Relaxed structures: I-42d ZnSiAs2(100) on Fd-3m MgIn2S4(100)

2 cells of ZnSiAs2(100) on 2 of MgIn2S4(100), with [010] along [001]; the film is strained by −1.3% and −3.8% in the plane and +2.4% along its normal. The learned potential PET-MAD placed the film on the substrate, for up to three pairs of terminations. DFT then relaxed up to 6 Å on each side of the interface, with the rest of the substrate held and the rest of the film rigid, and the same atoms of each slab alone.

The interface (64 As, 28 In, 14 Mg, 56 S, 32 Si and 32 Zn atoms), relaxed in r2SCAN+rVV10:
226
Lattice="7.6116 7.6116 0 -7.6116 7.6116 0 0 0 57.6" pbc="T T F"
S -1.969 8.127 7.272
S 5.643 8.127 7.272
S 2.024 3.241 7.719
S 2.024 10.852 7.719
In -3.771 9.385 8.043
In 3.841 9.384 8.043
Mg -1.042 7.675 9.41
Mg 6.57 7.675 9.41
In 1.961 3.844 10.161
S -3.677 5.583 10.162
S 3.935 5.583 10.162
In 1.961 11.455 10.161
S -0.015 5.63 10.416
S -0.015 13.241 10.416
S -0.105 2.088 10.524
S -0.105 9.7 10.524
S -3.714 9.556 10.578
S 3.897 9.556 10.578
In -1.958 3.881 10.776
In -1.958 11.492 10.776
Mg -3.769 7.392 11.817
Mg 3.842 7.392 11.817
S 1.859 3.845 12.906
S 1.859 11.456 12.906
In 0.074 1.936 13.107
In 0.106 5.737 13.1
In 0.074 9.547 13.107
In 0.106 13.349 13.1
S -5.771 7.635 13.188
S -1.729 7.595 13.182
S 1.84 7.635 13.188
S 5.882 7.595 13.182
S -1.71 3.853 13.252
S -1.71 11.465 13.252
Mg -3.806 3.806 14.458
Mg 3.806 3.806 14.458
S 0 1.8 15.731
S 0 5.811 15.731
S 0 9.412 15.731
S 0 13.423 15.731
In -5.709 7.612 15.804
In -1.903 7.612 15.804
In 1.903 7.612 15.804
In 5.709 7.612 15.804
S -3.806 5.812 15.877
S 3.806 5.811 15.877
S -3.806 9.412 15.877
S 3.806 9.412 15.877
Mg 0 3.806 17.149
Mg 0 11.417 17.149
S -5.606 7.612 18.422
S -2.006 7.612 18.422
S 2.006 7.612 18.422
S 5.606 7.612 18.422
In -3.806 5.709 18.495
In 3.806 5.709 18.495
In -3.806 9.514 18.495
In 3.806 9.514 18.495
S -2.006 3.806 18.568
S 2.006 3.806 18.568
S -2.006 11.417 18.568
S 2.006 11.417 18.568
Mg 0 0 19.84
Mg 0 7.612 19.84
S -3.81 5.612 21.12
S -3.81 9.649 21.109
S 3.827 9.629 21.14
S 0.009 9.713 21.073
S 0.018 2.012 21.206
In -1.881 3.828 21.219
In 1.932 3.819 21.212
S 3.81 5.656 21.154
In 1.952 11.436 21.188
In -1.942 11.48 21.192
S 0.013 13.224 21.203
S 0.069 5.586 21.295
Mg -3.994 7.638 22.499
Mg 3.884 7.661 22.664
S -1.757 7.572 23.525
In -0.076 9.461 23.563
In 0.006 13.471 23.729
In -0.011 1.788 23.75
S -1.752 3.745 23.84
S -1.752 11.41 23.84
S 1.696 11.478 23.844
S 1.834 3.698 23.888
In 0.122 5.705 23.941
S 1.782 7.764 24.028
S -5.811 7.643 24.179
S 5.85 7.593 24.166
Mg -3.851 4.21 25.163
Mg -3.732 10.846 25.287
In -2.874 6.771 25.767
S -0.196 5.986 26.462
In 1.208 8.918 26.598
S -2.638 9.108 26.632
As -0.314 3.838 27.234
As 3.637 7.192 27.382
S 3.306 10.987 27.371
As 3.506 4.693 27.549
S -0.454 12.498 27.636
As -0.224 14.886 27.555
Zn -2.367 3.978 28.649
Zn -3.395 8.13 28.584
Si 1.454 4.049 28.776
Zn 1.654 11.768 28.767
Si -5.783 7.748 28.901
Si 5.383 7.664 28.963
Si -2.193 11.938 28.969
Zn 1.974 7.74 29.098
As 1.488 2.134 30.126
As -2.396 6.056 30.071
As -2.223 9.827 30.059
As 5.312 9.7 30.181
As 1.365 5.82 30.294
As 1.488 9.791 30.262
As 1.579 13.567 30.361
As 5.323 5.986 30.526
Si -0.556 5.948 31.575
Si -0.45 9.718 31.61
Zn -4.17 9.797 31.585
Si 3.434 9.764 31.616
Zn -0.387 2.16 31.656
Si -4.132 5.937 31.653
Zn 3.279 5.936 31.765
Zn -0.305 13.537 31.82
As -0.429 7.822 32.962
As 3.432 11.648 32.998
As -0.399 4.106 33.072
As -4.226 7.835 33.06
As 3.419 7.932 33.094
As -0.429 11.536 33.107
As 3.399 4.013 33.184
As 7.223 7.884 33.186
Zn -2.317 4.063 34.51
Si 1.495 4.053 34.515
Si -6.104 7.843 34.517
Zn -2.298 7.838 34.507
Zn 1.489 7.869 34.51
Si 5.301 7.859 34.515
Si -2.298 11.649 34.517
Zn 1.508 11.644 34.507
As 1.499 2.143 35.862
As 1.461 5.925 35.941
As 5.305 5.949 35.862
As 5.267 9.73 35.941
As -2.27 9.779 35.943
As 1.536 13.584 35.943
As -2.305 5.951 36.027
As 1.501 9.757 36.027
Zn -0.395 2.13 37.369
Si -0.395 5.94 37.379
Zn 3.411 5.936 37.369
Si -4.214 5.956 37.377
Si 3.411 9.746 37.379
Zn -4.22 9.772 37.372
Si -0.408 9.762 37.377
Zn -0.414 13.577 37.372
As -0.403 7.852 38.725
As 3.402 11.658 38.725
As -0.367 4.07 38.806
As -4.247 7.827 38.804
As 3.439 7.876 38.806
As -0.442 11.633 38.804
As 3.403 4.048 38.89
As 7.209 7.854 38.89
Zn -2.317 4.063 40.235
Si 1.495 4.053 40.24
Si -6.104 7.843 40.242
Zn -2.298 7.838 40.232
Zn 1.489 7.869 40.235
Si 5.301 7.859 40.24
Si -2.298 11.649 40.242
Zn 1.508 11.644 40.232
As 1.499 2.143 41.588
As 5.305 5.949 41.588
As 1.461 5.925 41.666
As 5.267 9.73 41.666
As -2.27 9.779 41.669
As 1.536 13.584 41.669
As -2.305 5.951 41.752
As 1.501 9.757 41.752
Zn -0.395 2.13 43.095
Si -0.395 5.94 43.104
Zn 3.411 5.936 43.095
Si -4.214 5.956 43.102
Si 3.411 9.746 43.104
Zn -4.22 9.772 43.098
Si -0.408 9.762 43.102
Zn -0.414 13.577 43.098
As -0.367 4.07 44.531
As -4.247 7.827 44.529
As -0.403 7.852 44.45
As 3.439 7.876 44.531
As -0.442 11.633 44.529
As 3.402 11.658 44.45
As 3.403 4.048 44.615
As 7.209 7.854 44.615
Zn -2.332 3.95 45.882
Zn 1.474 7.756 45.882
Si 1.533 4.059 46.006
Si -6.122 7.895 45.98
Zn -2.307 7.926 45.967
Si 5.339 7.865 46.006
Si -2.317 11.701 45.98
Zn 1.499 11.732 45.967
As -2.401 5.87 47.227
As 1.405 9.676 47.227
As 1.462 2.169 47.434
As 5.267 5.975 47.434
As -6.016 6.076 47.437
As -2.21 9.882 47.437
As 1.377 5.916 47.451
As 5.183 9.722 47.451
Zn -0.554 3.203 48.544
Zn 3.252 7.009 48.544
Si -0.627 5.638 48.695
Zn -4.109 9.171 48.663
Si 3.179 9.443 48.695
Zn -0.303 12.976 48.663
Si -4.108 5.784 48.818
Si -0.302 9.59 48.818
As -0.905 7.567 50.178
As 2.901 11.373 50.178
As -3.468 7.546 50.333
As 0.338 11.352 50.333

The strained slab of I-42d ZnSiAs2(100) alone (64 As, 32 Si and 32 Zn atoms), relaxed in r2SCAN+rVV10:
128
Lattice="7.6116 7.6116 0 -7.6116 7.6116 0 0 0 38.4" pbc="T T F"
As -0.065 3.301 7.691
As 3.741 7.108 7.69
As -0.106 0.768 7.868
As 3.698 4.575 7.867
Si 1.675 3.959 9.228
Si 5.481 7.766 9.228
Zn -1.682 3.968 9.349
Zn 2.124 7.774 9.35
Si -5.788 8.068 9.341
Si -1.984 11.875 9.341
Zn -3.367 8.018 9.462
Zn 0.437 11.823 9.463
As 1.379 5.881 10.57
As -2.331 6.002 10.552
As 5.185 9.687 10.57
As 1.475 9.808 10.552
As -2.29 9.877 10.575
As 1.515 13.682 10.575
As 1.61 2.244 10.806
As 5.415 6.05 10.806
Zn -0.462 2.186 12.021
Si -4.226 5.885 11.975
Si -0.449 5.987 12.009
Zn 3.344 5.992 12.022
Si -0.42 9.691 11.976
Si 3.356 9.793 12.009
Zn -4.092 9.793 12.198
Zn -0.287 13.598 12.198
As -0.403 7.854 13.384
As 3.402 11.66 13.384
As -0.392 4.128 13.464
As -4.225 7.75 13.461
As 3.413 7.934 13.464
As -0.419 11.556 13.461
As 3.419 4.12 13.58
As 7.224 7.926 13.58
Zn -2.312 4.088 14.899
Si 1.5 4.079 14.904
Si -6.098 7.868 14.906
Zn -2.292 7.864 14.896
Zn 1.494 7.894 14.899
Si 5.306 7.884 14.904
Si -2.292 11.674 14.906
Zn 1.514 11.67 14.896
As 1.505 2.168 16.252
As 1.467 5.95 16.331
As 5.311 5.974 16.252
As -2.264 9.804 16.333
As 5.273 9.756 16.331
As 1.541 13.61 16.333
As -2.3 5.977 16.417
As 1.506 9.783 16.417
Zn -0.389 2.155 17.759
Si -4.208 5.982 17.767
Si -0.389 5.965 17.769
Zn 3.416 5.961 17.759
Zn -4.214 9.797 17.762
Si -0.403 9.787 17.767
Si 3.416 9.771 17.769
Zn -0.409 13.603 17.762
As -0.398 7.877 19.115
As 3.408 11.683 19.115
As -0.361 4.095 19.195
As -4.242 7.853 19.193
As 3.444 7.901 19.195
As -0.436 11.659 19.193
As 3.409 4.074 19.279
As 7.215 7.88 19.279
Zn -2.312 4.088 20.625
Si 1.5 4.079 20.629
Si -6.098 7.868 20.631
Zn -2.292 7.864 20.622
Zn 1.494 7.894 20.625
Si 5.306 7.884 20.629
Si -2.292 11.674 20.631
Zn 1.514 11.67 20.622
As 1.505 2.168 21.977
As 5.311 5.974 21.977
As -2.3 5.977 22.142
As 1.467 5.95 22.056
As -2.264 9.804 22.058
As 1.506 9.783 22.142
As 5.273 9.756 22.056
As 1.541 13.61 22.058
Zn -0.389 2.155 23.484
Si -4.208 5.982 23.492
Si -0.389 5.965 23.494
Zn 3.416 5.961 23.484
Zn -4.214 9.797 23.487
Si -0.403 9.787 23.492
Si 3.416 9.771 23.494
Zn -0.409 13.603 23.487
As -0.398 7.877 24.84
As 3.408 11.683 24.84
As -0.361 4.095 24.921
As -4.242 7.853 24.919
As 3.444 7.901 24.921
As -0.436 11.659 24.919
As 3.409 4.074 25.005
As 7.215 7.88 25.005
Zn -2.326 3.976 26.272
Zn 1.48 7.781 26.272
Si 1.539 4.085 26.395
Si -6.117 7.92 26.369
Si 5.345 7.891 26.395
Zn -2.301 7.951 26.357
Si -2.311 11.726 26.369
Zn 1.504 11.757 26.357
As -2.395 5.896 27.617
As 1.411 9.701 27.617
As 1.467 2.194 27.823
As 1.383 5.942 27.84
As 5.273 6 27.823
As -6.01 6.102 27.826
As 5.189 9.748 27.84
As -2.204 9.908 27.826
Zn -0.548 3.229 28.933
Zn 3.257 7.035 28.933
Si -0.622 5.663 29.084
Zn -4.104 9.196 29.053
Si 3.184 9.469 29.084
Zn -0.298 13.002 29.053
Si -4.103 5.809 29.208
Si -0.297 9.615 29.208
As -0.9 7.593 30.568
As 2.906 11.399 30.568
As -3.462 7.572 30.722
As 0.344 11.378 30.722
